Relaxed crystal structures

Ti9C2O4 (P-3c1), relaxed in r2SCAN:
{"group": "P-3c1", "cell": {"a": 5.211, "c": 14.481}, "sites": [["Ti", "6f", 0.3242, 0, 0.25], ["Ti", "12g", 0.0047, 0.338, 0.5841], ["C", "4c", 0, 0, 0.1601], ["O", "4d", "1/3", "2/3", 0.1708], ["O", "4d", "1/3", "2/3", 0.4944]]}

Ti7MnC8 (Fm-3m), relaxed in r2SCAN:
{"group": "Fm-3m", "cell": {"a": 8.606}, "sites": [["Mn", "4a", 0, 0, 0], ["Ti", "4b", 0.5, 0.5, 0.5], ["Ti", "24d", 0, 0.25, 0.25], ["C", "24e", 0.2474, 0, 0], ["C", "8c", 0.25, 0.25, 0.25]]}

Ti3MnC2 (P63/mmc), relaxed in r2SCAN:
{"group": "P6_3/mmc", "cell": {"a": 3.044, "c": 18.867}, "sites": [["Ti", "2a", 0, 0, 0], ["Ti", "4f", "1/3", "2/3", 0.1276], ["Mn", "2b", 0, 0, 0.25], ["C", "4f", "1/3", "2/3", 0.5684]]}

Ti3Mn2C (R32), relaxed in r2SCAN:
{"group": "R32", "cell": {"a": 9.787, "c": 12.002}, "sites": [["Ti", "9d", 0.4219, 0, 0], ["Ti", "9e", 0.8301, 0, 0.5], ["Ti", "18f", 0.0664, 0.197, 0.1059], ["Mn", "6c", 0, 0, 0.2983], ["Mn", "18f", 0.0516, 0.597, 0.3995], ["C", "3a", 0, 0, 0], ["C", "9e", 0.2565, 0, 0.5]]}

Ti12MnC6 (R-3), relaxed in r2SCAN:
{"group": "R-3", "cell": {"a": 10.917, "c": 7.425}, "sites": [["Mn", "3a", 0, 0, 0], ["Ti", "18f", 0.0678, 0.3027, 0.013], ["Ti", "18f", 0.5299, 0.1466, -0.0009], ["C", "18f", 0.0809, 0.3095, 0.5037]]}

Ti11MnO4 (P63/mmc), relaxed in r2SCAN:
{"group": "P6_3/mmc", "cell": {"a": 5.848, "c": 14.347}, "sites": [["Mn", "2c", "1/3", "2/3", 0.25], ["Ti", "6h", 0.8274, 0.6548, 0.25], ["Ti", "4f", "1/3", "2/3", 0.5887], ["Ti", "12k", 0.1674, 0.3348, 0.0932], ["O", "2a", 0, 0, 0], ["O", "6g", 0.5, 0, 0]]}

Ti17MnO3 (R3m), relaxed in r2SCAN:
{"group": "R3m", "cell": {"a": 8.83, "c": 14.114}, "sites": [["Mn", "3a", 0, 0, 0.0004], ["Ti", "3a", 0, 0, 0.3364], ["Ti", "3a", 0, 0, 0.6718], ["Ti", "18c", 0.3306, -0.0041, 0.0039], ["Ti", "9b", 0.8909, 0.1091, 0.1615], ["Ti", "9b", 0.8886, 0.1114, 0.4967], ["Ti", "9b", 0.8901, 0.1099, 0.8303], ["O", "9b", 0.1119, 0.8881, 0.25]]}

Ti17CrO3 (R3m), relaxed in PBEsol:
{"group": "R3m", "cell": {"a": 8.741, "c": 13.936}, "sites": [["Cr", "3a", 0, 0, 0.0008], ["Ti", "3a", 0, 0, 0.3338], ["Ti", "3a", 0, 0, 0.671], ["Ti", "18c", 0.3306, -0.0031, 0.004], ["Ti", "9b", 0.8916, 0.1084, 0.1621], ["Ti", "9b", 0.8897, 0.1103, 0.4972], ["Ti", "9b", 0.892, 0.108, 0.8323], ["O", "9b", 0.1132, 0.8868, 0.2502]]}

Ti15CrC8 (R3m), relaxed in PBEsol:
{"group": "R3m", "cell": {"a": 6.002, "c": 29.498}, "sites": [["Cr", "3a", 0, 0, 0.1172], ["Ti", "3a", 0, 0, 0.3797], ["Ti", "3a", 0, 0, 0.6216], ["Ti", "3a", 0, 0, 0.8778], ["Ti", "9b", 0.8399, 0.1601, 0.0425], ["Ti", "9b", 0.8391, 0.1609, 0.5415], ["Ti", "9b", 0.1597, 0.8403, 0.9571], ["Ti", "9b", 0.1612, 0.8388, 0.4583], ["C", "3a", 0, 0, 0], ["C", "3a", 0, 0, 0.4999], ["C", "9b", 0.1637, 0.8363, 0.0846], ["C", "9b", 0.1663, 0.8337, 0.5829]]}

Ti15MnC8 (R3m), relaxed in r2SCAN:
{"group": "R3m", "cell": {"a": 6.07, "c": 29.748}, "sites": [["Mn", "3a", 0, 0, 0.1206], ["Ti", "3a", 0, 0, 0.3784], ["Ti", "3a", 0, 0, 0.6216], ["Ti", "3a", 0, 0, 0.8783], ["Ti", "9b", 0.8412, 0.1588, 0.0431], ["Ti", "9b", 0.8407, 0.1593, 0.5419], ["Ti", "9b", 0.159, 0.841, 0.9572], ["Ti", "9b", 0.1604, 0.8396, 0.4576], ["C", "3a", 0, 0, 0.0003], ["C", "3a", 0, 0, 0.4995], ["C", "9b", 0.166, 0.834, 0.084], ["C", "9b", 0.1663, 0.8337, 0.5831]]}

Ti15MnC13 (R3m), relaxed in r2SCAN:
{"group": "R3m", "cell": {"a": 6.133, "c": 29.732}, "sites": [["Mn", "3a", 0, 0, 0.1204], ["Ti", "3a", 0, 0, 0.3732], ["Ti", "3a", 0, 0, 0.6266], ["Ti", "3a", 0, 0, 0.8796], ["Ti", "9b", 0.8337, 0.1663, 0.041], ["Ti", "9b", 0.839, 0.161, 0.5437], ["Ti", "9b", 0.1674, 0.8326, 0.959], ["Ti", "9b", 0.161, 0.839, 0.4552], ["C", "3a", 0, 0, 0.0002], ["C", "3a", 0, 0, 0.2458], ["C", "3a", 0, 0, 0.4996], ["C", "3a", 0, 0, 0.7529], ["C", "9b", 0.1663, 0.8337, 0.0851], ["C", "9b", 0.1677, 0.8323, 0.5816], ["C", "9b", 0.4998, 0.5002, -0.0002]]}

Ti15MnC13 (R3m), relaxed in PBEsol:
{"group": "R3m", "cell": {"a": 6.077, "c": 29.359}, "sites": [["Mn", "3a", 0, 0, 0.1171], ["Ti", "3a", 0, 0, 0.3741], ["Ti", "3a", 0, 0, 0.6264], ["Ti", "3a", 0, 0, 0.8792], ["Ti", "9b", 0.8332, 0.1668, 0.041], ["Ti", "9b", 0.8382, 0.1618, 0.543], ["Ti", "9b", 0.1675, 0.8325, 0.959], ["Ti", "9b", 0.1625, 0.8375, 0.4562], ["C", "3a", 0, 0, -0.0001], ["C", "3a", 0, 0, 0.246], ["C", "3a", 0, 0, 0.4997], ["C", "3a", 0, 0, 0.7529], ["C", "9b", 0.1631, 0.8369, 0.0857], ["C", "9b", 0.1675, 0.8325, 0.5814], ["C", "9b", 0.4998, 0.5002, 0]]}

Ti15CrC13 (R3m), relaxed in PBEsol:
{"group": "R3m", "cell": {"a": 6.079, "c": 29.334}, "sites": [["Cr", "3a", 0, 0, 0.1163], ["Ti", "3a", 0, 0, 0.3741], ["Ti", "3a", 0, 0, 0.6262], ["Ti", "3a", 0, 0, 0.879], ["Ti", "9b", 0.8326, 0.1674, 0.0408], ["Ti", "9b", 0.8378, 0.1622, 0.543], ["Ti", "9b", 0.1675, 0.8325, 0.959], ["Ti", "9b", 0.1625, 0.8375, 0.4566], ["C", "3a", 0, 0, -0.0003], ["C", "3a", 0, 0, 0.2462], ["C", "3a", 0, 0, 0.4999], ["C", "3a", 0, 0, 0.7532], ["C", "9b", 0.1613, 0.8387, 0.0857], ["C", "9b", 0.1675, 0.8325, 0.5814], ["C", "9b", 0.4997, 0.5003, 0.0001]]}

Ti15MnC8 (R3m), relaxed in PBEsol:
{"group": "R3m", "cell": {"a": 6, "c": 29.437}, "sites": [["Mn", "3a", 0, 0, 0.1171], ["Ti", "3a", 0, 0, 0.3796], ["Ti", "3a", 0, 0, 0.6216], ["Ti", "3a", 0, 0, 0.8778], ["Ti", "9b", 0.84, 0.16, 0.0428], ["Ti", "9b", 0.839, 0.161, 0.5413], ["Ti", "9b", 0.1599, 0.8401, 0.9572], ["Ti", "9b", 0.1621, 0.8379, 0.4584], ["C", "3a", 0, 0, 0.0001], ["C", "3a", 0, 0, 0.4996], ["C", "9b", 0.1641, 0.8359, 0.0847], ["C", "9b", 0.1662, 0.8338, 0.5828]]}

Ti15MnC10 (R3m), relaxed in r2SCAN:
{"group": "R3m", "cell": {"a": 6.103, "c": 29.639}, "sites": [["Mn", "3a", 0, 0, 0.1208], ["Ti", "3a", 0, 0, 0.3785], ["Ti", "3a", 0, 0, 0.6222], ["Ti", "3a", 0, 0, 0.8788], ["Ti", "9b", 0.8383, 0.1617, 0.0444], ["Ti", "9b", 0.8371, 0.1629, 0.5435], ["Ti", "9b", 0.1626, 0.8374, 0.9564], ["Ti", "9b", 0.1631, 0.8369, 0.4567], ["C", "3a", 0, 0, 0.0006], ["C", "3a", 0, 0, 0.2499], ["C", "3a", 0, 0, 0.4996], ["C", "3a", 0, 0, 0.7495], ["C", "9b", 0.1661, 0.8339, 0.0842], ["C", "9b", 0.1661, 0.8339, 0.5835]]}
